Relaxed structures: amorphous Si77Al18B5 oxynitride with 21% N

A learned potential made each cell by melting and quenching, and DFT then relaxed it at 0 K.

A cell of the glass, with its volume free (Al7B2N13O50Si28), relaxed in r2SCAN+rVV10:
100
Lattice="10.8997 0 0 0 10.8997 0 0 0 10.8997" pbc="T T T"
Si 3.005 4.891 0.155
O 3.977 7.815 0.247
Si 4.287 9.443 0.436
O 7.834 2.757 0.549
O 1.755 5.997 0.479
O 10.194 7.439 0.501
Al 10.769 5.563 0.755
O 10.121 3.927 0.922
O 1.299 1.488 1.03
Si 6.331 2.101 0.991
O 10.771 10.095 0.954
O 6.283 5.912 1.091
Si 7.055 10.111 1.238
O 5.682 9.258 1.28
O 3.097 10.052 1.281
Al 2.883 7.03 1.407
Si 9.167 2.873 1.624
O 5.476 3.311 1.652
O 3.728 5.3 1.679
Al 10.021 8.74 1.718
Si 0.301 0.491 1.815
N 6.587 0.726 1.947
Si 5.401 4.904 1.941
O 9.834 1.431 1.964
N 8.283 9.349 2.166
O 10.824 5.879 2.492
O 2.774 7.952 2.804
O 8.364 3.243 2.996
Al 2.828 10.146 3.043
N 1.03 10.808 3.284
O 4.191 0.361 3.355
N 10.601 8.349 3.442
Si 5.748 0.643 3.489
O 5.68 5.256 3.485
Si 8.159 9.869 3.721
Si 10.746 6.692 3.865
O 6.233 2.082 4.149
O 3.656 4.335 4.188
B 4.589 5.383 4.298
Si 0.048 9.802 4.271
N 6.624 10.202 4.268
Si 7.642 2.88 4.409
Al 2.842 7.417 4.465
N 9.364 10.407 4.732
O 9.446 6.18 4.758
N 1.303 6.411 4.796
O 2.932 9.227 4.828
N 4.364 6.583 5.06
O 7.593 4.263 5.214
O 8.5 1.919 5.386
Si 3.408 3.593 5.601
Si 8.259 5.639 5.713
O 2.988 2.031 5.783
O 7.04 6.691 5.837
O 0.596 9.617 5.808
O 4.967 0.195 5.853
B 1.37 5.542 5.888
Si 6.223 10.096 5.938
Si 8.905 0.528 6.082
O 4.971 3.551 6.161
O 2.139 4.48 6.214
Si 5.515 7.067 6.235
Si 2.132 9.493 6.223
O 5.646 8.688 6.48
Si 3.785 0.909 6.675
O 7.562 10.666 6.74
O 2.321 8.087 7.009
O 10.084 0.898 7.148
O 0.528 6.003 7.113
O 2.68 10.707 7.106
O 8.882 5.459 7.205
O 5.001 6.309 7.595
Si 5.174 3.101 7.729
O 10.562 3.531 7.777
N 4.672 1.476 7.994
Si 10.195 5.077 8.047
Si 1.49 7.13 7.99
O 3.844 3.92 8.223
O 6.609 3.468 8.33
Si 10.291 2.016 8.356
Si 4.007 5.489 8.554
O 2.525 6.122 8.601
O 0.657 8.015 9.023
O 8.918 1.982 9.153
O 9.096 8.454 9.177
O 0.678 1.744 9.317
Si 4.589 0.925 9.614
Al 7.376 2.521 9.582
N 10.26 5.735 9.586
N 6.467 7.658 9.567
Si 7.611 8.712 9.736
Si 10.209 7.415 9.751
O 4.61 10.205 9.927
O 3.133 1.319 10.138
N 4.351 5.386 10.179
N 5.894 1.705 10.333
Si 1.761 2.017 10.498
O 7.629 10.097 10.592
O 2.157 3.594 10.719
Al 5.488 6.752 10.687

A cell of the glass, with its volume free (Al6B2N14O51Si30), relaxed in r2SCAN+rVV10:
103
Lattice="11.3581 0 0 0 11.3581 0 0 0 11.3581" pbc="T T T"
Si 3.236 10.508 0.082
O 6.741 1.438 0.208
O 0.874 2.622 0.334
Si 5.924 0.061 0.371
O 9.252 1.982 0.66
N 4.312 0.123 0.926
N 3.659 9.013 0.913
O 6.315 6.558 0.997
Al 10.517 3.023 1.077
Si 7.939 6.556 1.066
O 10.925 9.211 1.148
Si 9.292 9.3 1.087
Si 5.317 5.255 1.18
O 3.878 5.861 1.603
N 1.241 7.268 1.575
O 8.576 7.942 1.581
N 6.342 10.279 1.642
Si 4.668 9.967 1.974
O 8.401 5.421 2.13
O 8.938 10.487 2.127
O 6.074 4.212 2.159
Si 2.574 6.417 2.344
Si 0.463 8.615 2.375
O 11.002 3.141 2.762
Si 7.484 10.795 2.779
O 7.341 0.997 3.053
Si 7.403 4.55 3.09
O 1.848 5.222 3.149
O 1.65 9.496 3.097
O 8.283 3.251 3.496
O 3.14 7.374 3.498
O 10.738 8.345 3.567
N 4.39 9.709 3.708
B 0.35 3.404 3.758
Si 2.876 8.874 4.014
O 7.177 10.09 4.188
Si 7.531 2.026 4.278
O 6.222 7.754 4.325
O 3.812 4.073 4.49
N 6.764 5.2 4.483
Si 2.401 4.745 4.62
O 8.789 6.971 4.689
Si 5.848 9.289 4.671
N 1.1 3.615 4.85
O 6.155 2.48 4.927
Si 10.102 7.831 4.972
Al 5.426 4.054 5.14
Si 7.202 6.684 5.093
O 8.547 1.356 5.371
O 2.283 8.585 5.537
O 11.174 1.415 5.695
O 11.349 7.068 5.68
O 2.297 5.892 5.778
O 9.63 8.971 6.065
Al 1.057 2.443 6.188
Si 1.53 7.253 6.173
O 5.775 9.471 6.262
Si 9.737 1.284 6.426
O 5.231 4.71 6.717
N 7.012 6.843 6.804
O 2.297 2.621 7.289
O 7.663 4.174 7.406
Si 6.489 5.335 7.464
Al 6.545 8.472 7.463
Si 9.685 9.624 7.529
N 9.908 11.263 7.45
N 9.661 2.347 7.819
O 1.434 7.396 7.802
O 8.143 9.453 8.337
Si 8.742 3.646 8.461
O 10.818 8.95 8.506
Si 9.954 0.941 8.83
Si 2.581 3.079 8.811
O 5.532 8.667 8.846
O 9.614 4.976 8.856
O 3.737 4.18 8.955
O 6.077 5.546 9.017
Si 0.508 7.838 9.05
O 1.164 3.802 9.305
B 5.256 9.731 9.599
O 11.299 0.986 9.652
N 8.587 0.541 9.778
O 2.747 1.804 9.774
Si 4.688 5.206 9.764
Si 7.918 10.344 9.82
O 8.093 3.132 9.892
O 3.85 9.856 9.925
O 3.979 6.609 10.089
N 11.079 6.817 10.177
N 6.242 10.549 10.217
Si 9.861 5.596 10.329
O 1.724 8.041 10.297
Al 1.345 1.205 10.611
Al 3.548 8.125 10.642
Si 8.154 1.822 10.862
Si 0.823 4.085 10.853
O 8.511 6.224 10.948
O 8.775 9.51 10.919
O 5.08 4.472 11.156
O 1.768 5.353 11.3
Si 1.01 6.813 11.317
O 1.752 11.019 11.28
N 10.612 4.484 11.35

A cell of the glass, with its volume free (Al7B2N13O50Si28), relaxed in r2SCAN+rVV10:
100
Lattice="10.9569 0 0 0 10.9569 0 0 0 10.9569" pbc="T T T"
Al 1.548 5.222 0.035
N 10.726 5.629 0.241
O 3.052 1.812 0.372
O 1.022 3.53 0.411
N 3.386 8.298 0.373
Si 1.476 1.955 0.636
O 1.04 9.495 0.647
Si 10.3 4.078 0.739
Si 3.907 6.711 0.695
Si 4.042 0.58 0.79
O 5.071 3.974 0.771
O 2.724 5.747 1.145
O 7.041 7.794 1.131
Si 8.202 8.865 1.349
Si 2.421 9.171 1.513
O 3.097 10.616 1.743
O 5.182 1.123 1.781
O 7.755 10.348 1.859
O 4.938 6.188 2.021
O 9.682 1.09 2.078
O 1.133 1.869 2.239
Si 5.405 4.555 2.184
N 9.856 3.704 2.32
Al 6.556 6.881 2.465
O 6.979 5.024 2.563
O 9.115 8.288 2.638
Si 10.616 2.239 2.805
Si 8.349 0.554 2.866
O 2.43 8.478 2.997
N 7.325 1.909 3.127
Si 5.61 1.828 3.189
O 5.039 3.402 3.233
Al 8.16 3.653 3.177
O 6.24 7.971 3.74
Si 9.676 9.079 3.916
O 0.31 9.148 3.97
N 9.095 10.669 4.199
O 4.895 1.067 4.442
O 10.556 2.236 4.427
Si 1.881 9.175 4.41
O 2.613 10.634 4.502
N 8.506 3.966 4.927
Si 6.018 7.319 5.188
O 4.624 6.578 5.317
Si 3.708 0.493 5.39
Si 9.969 3.376 5.466
N 7.471 6.546 5.63
O 9.284 8.74 5.577
O 3.262 3.862 5.803
O 0.122 4.562 5.838
O 1.98 8.637 5.948
Si 9.602 10.483 5.856
O 5.988 4.325 5.968
Si 7.492 4.862 5.952
Al 4.43 5.065 6.218
O 2.882 1.561 6.282
O 6.243 8.591 6.346
B 2.652 2.914 6.504
O 4.314 10.387 6.498
O 0.086 10.499 6.562
Al 8.029 7.935 6.656
O 8.47 0.145 6.756
O 10.115 2.73 7.006
Al 1.433 9.625 7.291
Si 0.283 3.918 7.351
Si 5.306 9.491 7.405
O 1.741 3.245 7.533
O 8.167 4.778 7.452
O 6.624 1.895 7.625
Si 7.498 0.544 7.94
N 4.04 5.684 7.906
O 8.526 8.558 8.175
O 6.414 10.336 8.183
O 6.51 6.621 8.403
O 10.754 4.872 8.539
N 4.54 8.506 8.598
Si 7.425 5.311 8.778
Si 4.925 6.818 8.755
B 3.211 5.044 8.882
N 2.079 9.78 9.06
Si 6.864 2.354 9.196
O 10.599 7.453 9.225
O 10.448 10.024 9.275
N 8.149 1.187 9.396
O 2.135 5.644 9.431
Si 9.538 8.674 9.402
O 3.66 3.861 9.507
N 6.576 4.028 9.461
Si 10.189 5.93 9.639
O 8.571 5.901 9.736
Si 3.583 9.275 9.824
O 5.51 1.984 10.09
Al 9.728 1.534 10.175
Si 5.074 3.562 10.185
Si 0.846 10.321 10.17
O 4.827 6.385 10.355
O 4.341 10.598 10.445
N 0.509 1.008 10.551
O 9.485 3.168 10.651
O 8.983 8.878 10.905

A cell of the glass, with its volume free (Al7B2N13O50Si28), relaxed in r2SCAN+rVV10:
100
Lattice="10.7907 0 0 0 10.7907 0 0 0 10.7907" pbc="T T T"
O 7.497 0.836 0.15
O 8.367 7.44 0.099
N 3.806 2.741 0.263
O 1.712 5.077 0.406
O 4.483 5.513 0.399
N 4.459 0.234 0.527
B 0.811 1.349 0.472
O 6.298 3.486 0.646
N 10.363 0.688 0.744
O 4.24 8.102 0.746
Si 6.203 0.03 0.787
O 8.398 4.896 0.912
Si 0.518 7.719 0.875
Si 8.859 6.398 1.238
O 10.459 6.384 1.179
N 1.983 1.222 1.321
Si 4.734 6.785 1.492
O 1.921 7.372 1.56
O 10.615 8.9 1.638
Si 7.498 3.797 1.692
O 6.291 6.847 1.803
Si 3.013 2.575 1.872
Si 3.241 0.207 1.955
Al 2.05 5.567 2.113
Si 10.205 10.384 2.088
O 8.246 2.506 2.15
O 6.324 0.279 2.42
O 8.653 10.381 2.413
O 2.515 3.928 2.58
O 2.978 9.599 2.675
O 8.486 6.688 2.841
N 3.851 1.515 2.933
N 3.857 6.532 2.876
O 6.821 4.591 2.994
Al 8.016 1.076 3.13
Si 6.973 6.203 3.148
Al 2.572 7.969 3.14
O 0.333 10.644 3.368
Al 5.292 0.862 3.774
O 1.516 6.429 3.773
O 6.701 1.83 4.349
O 9.177 1.287 4.435
O 6.086 6.675 4.431
Si 4.457 6.624 4.477
Si 10.544 0.484 4.783
O 0.936 1.655 4.914
O 3.715 8.094 4.911
O 4.96 10.456 4.96
O 8.535 3.843 5.305
Al 1.829 5.691 5.324
N 3.715 5.408 5.415
Si 7.297 2.713 5.594
O 0.785 4.123 5.675
O 3.18 2.868 5.823
Si 4.367 3.933 5.773
Si 4.348 9.361 5.922
Si 1.575 2.57 5.995
O 7.971 8.167 5.983
N 10.503 10.216 6.036
N 5.916 3.614 6.178
Si 9.867 4.232 6.16
Al 9.416 8.97 6.383
O 9.783 5.787 6.615
O 1.414 6.7 6.653
O 5.458 8.562 6.783
O 7.798 1.817 6.867
O 3.223 10.043 6.9
Si 6.849 7.738 7.072
O 6.536 6.182 7.175
O 9.978 3.203 7.374
O 1.431 1.937 7.455
Si 0.111 6.547 7.55
Al 6.405 4.585 7.776
O 10.277 8.085 7.846
Si 8.632 2.573 8.064
O 7.745 3.816 8.525
O 7.536 8.24 8.46
Si 2.817 10.352 8.461
O 1.198 10.113 8.704
O 2.212 3.904 8.808
O 0.329 5.728 8.916
Si 1.942 2.316 8.953
N 5.084 4.521 9.057
Si 10.744 9.159 9.117
N 3.187 1.124 9.198
O 9.174 1.614 9.199
O 2.879 6.316 9.179
O 3.721 9.307 9.279
O 5.3 7.328 9.398
Si 4.419 6.008 9.463
Si 1.718 5.226 9.625
N 9.239 9.767 9.741
Si 7.873 8.685 9.963
O 0.864 2.158 10.138
O 0.654 8.093 10.115
Si 4.899 8.737 10.197
Si 9.036 0.584 10.417
B 3.829 1.317 10.497
Si 4.98 3.871 10.642
N 6.427 9.381 10.625

A cell of the glass, with its volume free (Al7BN14O51Si30), relaxed in r2SCAN+rVV10:
103
Lattice="11.0471 0 0 0 11.0471 0 0 0 11.0471" pbc="T T T"
N 5.453 2.533 0.138
O 8.111 2.161 0.248
Al 1.905 5.095 0.189
Si 2.992 7.721 0.219
O 6.794 10.856 0.386
O 4.601 7.825 0.656
O 8.732 8.392 0.834
Si 6.088 3.954 0.939
Al 8.281 6.631 1.007
O 4.937 5.055 1.166
O 4.059 10.706 1.313
O 9.33 5.34 1.582
O 2.168 7.656 1.647
Si 5.159 6.642 1.668
O 6.748 6.76 1.759
O 1.194 4.987 1.899
O 6.876 3.529 2.292
Si 10.619 5.601 2.48
O 10.314 7.168 2.848
O 7.62 1.026 2.918
Si 4.21 10.458 2.872
O 4.237 6.777 3.004
Si 2.862 7.7 3.143
O 5.814 10.077 3.113
Si 7.307 10.52 3.083
O 1.697 2.47 3.409
Si 1.439 4.045 3.354
O 3.381 9.203 3.408
Si 7.304 2.556 3.5
N 10.912 4.52 3.746
N 8.474 9.565 3.729
O 3.822 0.661 3.783
Si 9.332 7.977 3.879
O 2.642 4.697 4.207
O 1.792 7.307 4.252
O 8.11 6.997 4.369
Al 2.54 1.448 4.548
N 8.657 3.028 4.515
O 6.162 2.459 4.607
N 10.418 8.707 4.938
O 9.918 0.477 5.01
Si 9.989 4.118 5.085
Si 9.425 10.001 5.18
Si 9.395 1.865 5.594
Al 1.014 8.177 5.569
Si 2.894 4.842 5.807
O 9.771 5.554 5.771
Si 7.447 6.507 5.804
O 7.236 4.93 5.904
Al 6.961 3.218 5.963
O 5.943 7.139 5.999
O 1.975 9.554 5.955
N 10.554 2.908 6.142
O 4.099 3.822 6.218
O 3.41 6.331 6.165
N 2.034 1.265 6.269
O 8.686 9.984 6.642
O 8.113 1.696 6.662
O 1.654 4.351 6.68
Al 1.119 2.721 6.987
Si 4.742 6.694 7.003
O 0.349 7.322 6.97
Si 2.211 10.753 6.982
Si 10.023 6.524 7.053
N 8.415 7.308 7.068
O 6.132 2.936 7.445
O 6.368 9.444 7.395
O 3.794 10.514 7.541
Si 7.916 8.879 7.565
Si 4.877 3.863 7.658
O 5.171 5.446 7.946
O 4.335 7.93 7.963
Si 4.861 9.435 8.012
Si 8.191 1.588 8.321
O 10.135 5.479 8.289
N 1.095 10.579 8.31
O 9.653 0.904 8.576
N 0.869 2.324 8.868
O 8.204 3.111 8.875
O 4.042 3.296 8.9
Si 0.152 0.765 9.061
N 6.996 0.777 9.225
N 8.073 9.129 9.318
O 5.248 9.784 9.645
Si 0.995 9.689 9.819
B 1.567 2.818 9.886
Si 10.225 5.53 9.87
O 10.766 8.627 9.916
Si 6.876 10.237 9.866
O 3.569 0.965 10.044
Si 3.923 2.498 10.295
O 9.031 6.653 10.273
Si 8.378 3.515 10.422
Si 9.235 8.359 10.357
N 2.491 9.124 10.398
O 0.299 0.024 10.532
O 9.859 4.073 10.486
O 0.526 5.886 10.566
O 3.003 6.252 10.628
Al 3.766 10.436 10.712
N 2.394 3.306 10.832
Si 6.737 1.39 10.853
O 7.261 4.59 10.979

A cell of the glass, with its volume free (Al7B2N13O50Si28), relaxed in r2SCAN+rVV10:
100
Lattice="10.9271 0 0 0 10.9271 0 0 0 10.9271" pbc="T T T"
O 9.404 4.336 0.096
Si 3.985 5.051 0.063
Si 0.826 7.118 0.119
O 5.348 5.911 0.366
O 0.818 5.521 0.484
O 7.781 6.761 0.699
O 5.366 0.934 0.828
O 6.808 3.096 0.764
Si 5.319 2.559 0.936
Si 9.112 7.623 0.855
O 8.897 9.2 0.914
O 1.617 0.96 1.012
Si 9.465 10.696 1.18
Si 6.503 10.759 1.201
O 7.991 0.494 1.293
O 1.663 7.622 1.442
N 3.177 5.208 1.669
O 9.887 7.16 2.19
Si 0.796 1.058 2.414
Si 2.326 6.515 2.412
O 10.546 2.206 2.544
N 4.525 2.817 2.467
N 10.592 10.626 2.515
O 6.177 10.093 2.685
O 10.058 4.581 2.837
Si 4.115 4.42 2.882
Si 10.338 6.066 3.241
O 5.299 5.468 3.354
O 3.364 7.2 3.433
O 1.112 6.073 3.491
N 1.978 1.406 3.601
Si 3.495 2.158 3.677
Si 10.115 3.229 3.764
O 7.947 8.482 3.842
Si 6.554 9.296 4.044
Si 4.71 6.759 4.194
Si 10.095 10.587 4.164
O 8.634 0.329 4.35
O 8.639 3.247 4.423
N 3.352 3.84 4.439
O 5.503 8.112 4.362
O 4.249 1.267 4.823
B 1.041 1.641 4.846
N 9.942 6.567 4.788
N 0.453 3.01 4.906
O 0.236 0.513 5.024
Si 9.03 7.975 4.978
O 10.1 9.181 4.962
Al 0.8 6.6 5.317
O 1.702 7.994 5.451
N 6.51 10.138 5.637
O 5.873 3.61 5.68
Si 4.499 4.377 5.711
O 4.478 6.035 5.65
Al 7.631 3.71 5.751
Al 7.977 0.516 5.916
Al 1.836 3.672 5.862
Si 3.541 0.899 6.231
O 3.683 10.026 6.295
O 7.753 5.308 6.429
N 8.098 7.759 6.439
N 2.034 1.639 6.472
O 8 2.107 6.697
N 1.151 5.305 6.665
Al 2.275 8.88 6.738
B 8.433 6.361 6.868
Si 5.266 10.298 6.862
O 3.452 4.154 6.98
Si 7.473 9.184 7.036
O 8.5 10.394 7.233
O 4.82 0.903 7.276
O 9.805 3.725 7.322
O 1.278 10.093 7.425
O 10.417 1.269 7.65
Si 10.642 5.057 7.643
O 9.611 6.298 7.61
Si 1.012 0.72 7.675
O 2.97 7.49 7.743
Al 2.709 5.582 7.791
Si 9.2 2.315 7.861
N 6.052 9.397 8.037
O 0.375 4.905 9.095
O 1.495 0.97 9.222
O 8.527 2.372 9.287
Si 3.137 7.471 9.402
O 6.568 7.427 9.491
N 3.318 5.777 9.575
O 7.193 4.909 9.658
Si 5.801 8.83 9.65
O 1.648 7.86 9.874
O 4.205 8.572 9.879
Al 7.96 3.552 10.459
Si 6.75 6.166 10.506
Si 0.746 1.304 10.611
Si 10.914 4.367 10.605
O 10.235 7.457 10.628
O 0.632 2.907 10.666
O 10.281 0.462 10.859
O 4.341 3.453 10.85
O 6.343 9.686 10.899
